Relaxed structures: P6/mmm TaB2(10-12) on Fm-3m Tl2PtCl6(100)

5 cells of TaB2(10-12) on 2 of Tl2PtCl6(100), with [4-2-2-3] along [011]; the film is strained by −0.5% and −2.4% in the plane and +0.7% along its normal. The learned potential PET-MAD placed the film on the substrate, for up to three pairs of terminations. DFT then relaxed up to 6 Å on each side of the interface, with the rest of the substrate held and the rest of the film rigid, and the same atoms of each slab alone.

The interface (80 B, 48 Cl, 8 Pt, 40 Ta and 16 Tl atoms), relaxed in r2SCAN+rVV10:
192
Lattice="6.8572 0 0 0 13.7145 0 0 0 44.8" pbc="T T F"
Cl 3.421 3.421 6.697
Cl 3.421 10.279 6.697
Tl 3.414 -0.001 7.024
Tl 3.414 6.856 7.024
Cl 5.074 1.772 9.046
Pt 3.425 3.422 9.033
Cl 5.062 5.084 9.05
Cl 5.074 8.629 9.046
Pt 3.425 10.28 9.033
Cl 5.062 11.941 9.05
Cl 1.784 1.765 9.059
Cl 1.772 5.069 9.054
Cl 1.784 8.622 9.059
Cl 1.772 11.927 9.054
Cl 3.431 3.424 11.373
Cl 3.431 10.281 11.373
Tl 0.006 3.426 11.478
Tl 3.431 6.853 11.546
Tl 0.006 10.283 11.478
Tl 3.431 13.71 11.546
Cl 6.855 6.856 11.623
Cl 6.855 13.713 11.623
Pt 0 0 13.959
Cl 1.646 1.646 13.959
Cl 5.212 1.646 13.959
Cl 1.646 5.212 13.959
Cl 5.212 5.212 13.959
Pt 0 6.857 13.959
Cl 1.646 8.503 13.959
Cl 5.212 8.503 13.959
Cl 1.646 12.069 13.959
Cl 5.212 12.069 13.959
Cl 0 0 16.286
Cl 0 6.857 16.286
Tl 3.429 0 16.383
Tl 0 3.429 16.383
Tl 3.429 6.857 16.383
Tl 0 10.286 16.383
Cl 3.429 3.429 16.481
Cl 3.429 10.286 16.481
Cl 1.783 1.783 18.808
Cl 5.074 1.783 18.808
Pt 3.429 3.429 18.808
Cl 1.783 5.074 18.808
Cl 5.074 5.074 18.808
Cl 1.783 8.64 18.808
Cl 5.074 8.64 18.808
Pt 3.429 10.286 18.808
Cl 1.783 11.931 18.808
Cl 5.074 11.931 18.808
Tl 3.4 6.788 21.048
Cl 3.433 3.398 21.148
Cl 3.461 10.321 21.147
Tl 3.565 0.032 21.229
Tl 6.844 3.021 21.214
Tl 0.014 10.724 21.243
Cl 6.73 13.71 21.166
Cl 6.641 7.089 21.495
Cl 1.423 5.072 23.491
Cl 2.012 8.303 23.543
Pt 0.106 6.959 23.778
Cl 1.879 12.338 23.949
Cl 1.429 1.909 23.993
Cl 5.047 5.656 23.968
Cl 5.68 8.857 24.125
Pt 0.074 0.056 24.238
Cl 5.103 1.463 24.195
Cl 5.583 11.964 24.651
Tl 1.104 10.18 25.468
Tl 6.44 3.541 25.624
Cl 0.716 6.736 26.1
Cl 3.038 0.397 26.467
B 1.558 1.141 27.48
B 3.079 3.782 27.616
B 4.438 6.532 27.626
B 5.789 9.318 27.635
B 0.335 12.064 27.654
B 0.304 0.032 27.852
B 1.715 2.798 27.87
B 3.101 5.494 27.907
B 4.462 8.249 27.874
B 5.812 11.014 27.904
Ta 6.494 7.236 28.355
Ta 0.984 10.012 28.43
Ta 3.771 1.756 28.525
Ta 5.117 4.486 28.459
Ta 2.383 12.719 28.527
B 3.121 8.921 28.745
B 5.87 0.695 28.794
B 0.393 3.437 28.815
B 1.771 6.171 28.805
B 4.489 11.67 28.779
B 5.915 2.39 29.238
B 0.423 5.141 29.234
B 1.789 7.881 29.224
B 3.155 10.62 29.223
B 4.539 13.361 29.293
Ta 1.119 1.364 29.883
Ta 2.482 4.101 29.875
Ta 3.845 6.848 29.876
Ta 5.214 9.584 29.888
Ta 6.596 12.33 29.89
B 5.948 5.812 30.236
B 0.45 8.536 30.229
B 3.204 0.309 30.285
B 4.591 3.069 30.283
B 1.828 11.263 30.28
B 4.589 4.773 30.74
B 5.955 7.509 30.73
B 0.463 10.246 30.743
B 3.219 2.028 30.758
B 1.835 12.989 30.757
Ta 6.658 3.732 31.244
Ta 1.164 6.476 31.246
Ta 2.531 9.205 31.241
Ta 5.285 0.99 31.254
Ta 3.907 11.953 31.263
B 1.884 2.687 31.729
B 3.259 5.434 31.723
B 4.623 8.168 31.721
B 5.994 10.908 31.727
B 0.513 13.659 31.73
B 0.522 1.651 32.185
B 1.895 4.393 32.184
B 3.262 7.133 32.183
B 4.63 9.875 32.186
B 6.005 12.621 32.185
Ta 2.607 0.604 32.629
Ta 3.977 3.36 32.634
Ta 5.347 6.091 32.618
Ta 6.716 8.829 32.627
Ta 1.234 11.573 32.635
B 6.054 2.31 33.132
B 0.569 5.053 33.132
B 1.94 7.796 33.132
B 3.312 10.539 33.132
B 4.683 13.282 33.132
B 4.718 1.264 33.599
B 6.089 4.007 33.599
B 0.603 6.75 33.599
B 1.975 9.493 33.599
B 3.346 12.236 33.599
Ta 6.797 0.225 34.087
Ta 1.311 2.967 34.087
Ta 2.683 5.71 34.087
Ta 4.054 8.453 34.087
Ta 5.426 11.196 34.087
B 3.396 1.924 34.533
B 4.768 4.667 34.533
B 6.139 7.41 34.533
B 0.654 10.153 34.533
B 2.025 12.896 34.533
B 2.041 0.888 34.995
B 3.413 3.631 34.995
B 4.784 6.374 34.995
B 6.156 9.117 34.995
B 0.67 11.86 34.995
Ta 5.492 2.59 35.459
Ta 0.006 5.333 35.459
Ta 1.377 8.076 35.459
Ta 2.749 10.819 35.459
Ta 4.12 13.562 35.459
B 0.707 1.554 35.948
B 2.079 4.297 35.948
B 3.45 7.04 35.948
B 4.822 9.783 35.948
B 6.193 12.526 35.948
B 6.194 0.526 36.413
B 0.708 3.269 36.413
B 2.08 6.012 36.413
B 3.451 8.755 36.413
B 4.823 11.498 36.413
Ta 2.828 2.21 36.826
Ta 4.199 4.953 36.826
Ta 5.571 7.696 36.826
Ta 0.085 10.439 36.826
Ta 1.457 13.182 36.826
B 4.817 1.214 37.616
B 6.189 3.957 37.616
B 0.703 6.7 37.616
B 2.074 9.443 37.616
B 3.446 12.186 37.616
B 3.514 0.151 37.786
B 4.885 2.894 37.786
B 6.256 5.637 37.786
B 0.771 8.38 37.786
B 2.142 11.123 37.786
Ta 0.114 1.851 38.13
Ta 1.486 4.594 38.13
Ta 2.857 7.337 38.13
Ta 4.228 10.079 38.13
Ta 5.6 12.822 38.13

The strained slab of P6/mmm TaB2(10-12) alone (80 B and 40 Ta atoms), relaxed in r2SCAN+rVV10:
120
Lattice="6.8572 0 0 0 13.7145 0 0 0 24" pbc="T T F"
B 1.748 1.036 6.721
B 3.119 3.779 6.721
B 4.491 6.522 6.721
B 5.862 9.265 6.721
B 0.377 12.008 6.721
B 0.375 0.008 6.979
B 1.746 2.751 6.979
B 3.118 5.493 6.979
B 4.489 8.236 6.979
B 5.861 10.979 6.979
Ta 3.758 1.744 7.589
Ta 5.129 4.487 7.589
Ta 6.501 7.23 7.589
Ta 1.015 9.973 7.589
Ta 2.386 12.715 7.589
B 5.887 0.68 7.843
B 0.401 3.423 7.843
B 1.773 6.166 7.843
B 3.144 8.909 7.843
B 4.516 11.652 7.843
B 5.927 2.377 8.32
B 0.441 5.12 8.32
B 1.813 7.863 8.32
B 3.184 10.606 8.32
B 4.556 13.349 8.32
Ta 1.114 1.351 8.969
Ta 2.485 4.094 8.969
Ta 3.856 6.837 8.969
Ta 5.228 9.58 8.969
Ta 6.599 12.322 8.969
B 3.226 0.294 9.366
B 4.598 3.036 9.366
B 5.969 5.779 9.366
B 0.483 8.522 9.366
B 1.855 11.265 9.366
B 3.229 2.008 9.835
B 4.6 4.751 9.835
B 5.971 7.494 9.835
B 0.486 10.237 9.835
B 1.857 12.98 9.835
Ta 5.297 0.969 10.349
Ta 6.669 3.712 10.349
Ta 1.183 6.455 10.349
Ta 2.554 9.197 10.349
Ta 3.926 11.94 10.349
B 1.901 2.67 10.816
B 3.272 5.413 10.816
B 4.644 8.156 10.816
B 6.015 10.899 10.816
B 0.529 13.642 10.816
B 0.538 1.633 11.279
B 1.91 4.376 11.279
B 3.281 7.119 11.279
B 4.653 9.862 11.279
B 6.024 12.605 11.279
Ta 2.619 0.59 11.718
Ta 3.99 3.333 11.718
Ta 5.362 6.076 11.718
Ta 6.733 8.819 11.718
Ta 1.248 11.562 11.718
B 6.071 2.297 12.224
B 0.586 5.04 12.224
B 1.957 7.783 12.224
B 3.329 10.525 12.224
B 4.7 13.268 12.224
B 4.734 1.251 12.692
B 6.106 3.994 12.692
B 0.62 6.737 12.692
B 1.992 9.48 12.692
B 3.363 12.223 12.692
Ta 6.814 0.211 13.179
Ta 1.328 2.954 13.179
Ta 2.7 5.697 13.179
Ta 4.071 8.44 13.179
Ta 5.442 11.183 13.179
B 3.413 1.911 13.625
B 4.785 4.654 13.625
B 6.156 7.397 13.625
B 0.67 10.14 13.625
B 2.042 12.883 13.625
B 2.058 0.875 14.088
B 3.43 3.618 14.088
B 4.801 6.361 14.088
B 6.173 9.104 14.088
B 0.687 11.847 14.088
Ta 5.509 2.577 14.552
Ta 0.023 5.32 14.552
Ta 1.395 8.063 14.552
Ta 2.766 10.806 14.552
Ta 4.137 13.549 14.552
B 0.724 1.541 15.04
B 2.096 4.284 15.04
B 3.467 7.027 15.04
B 4.839 9.77 15.04
B 6.21 12.513 15.04
B 6.211 0.513 15.505
B 0.725 3.256 15.505
B 2.097 5.999 15.505
B 3.468 8.742 15.505
B 4.84 11.485 15.505
Ta 2.845 2.197 15.918
Ta 4.216 4.94 15.918
Ta 5.588 7.683 15.918
Ta 0.102 10.426 15.918
Ta 1.474 13.169 15.918
B 4.834 1.201 16.708
B 6.206 3.944 16.708
B 0.72 6.687 16.708
B 2.091 9.43 16.708
B 3.463 12.173 16.708
B 3.531 0.138 16.878
B 4.902 2.881 16.878
B 6.273 5.624 16.878
B 0.788 8.367 16.878
B 2.159 11.11 16.878
Ta 0.131 1.837 17.223
Ta 1.503 4.58 17.223
Ta 2.874 7.323 17.223
Ta 4.245 10.066 17.223
Ta 5.617 12.809 17.223
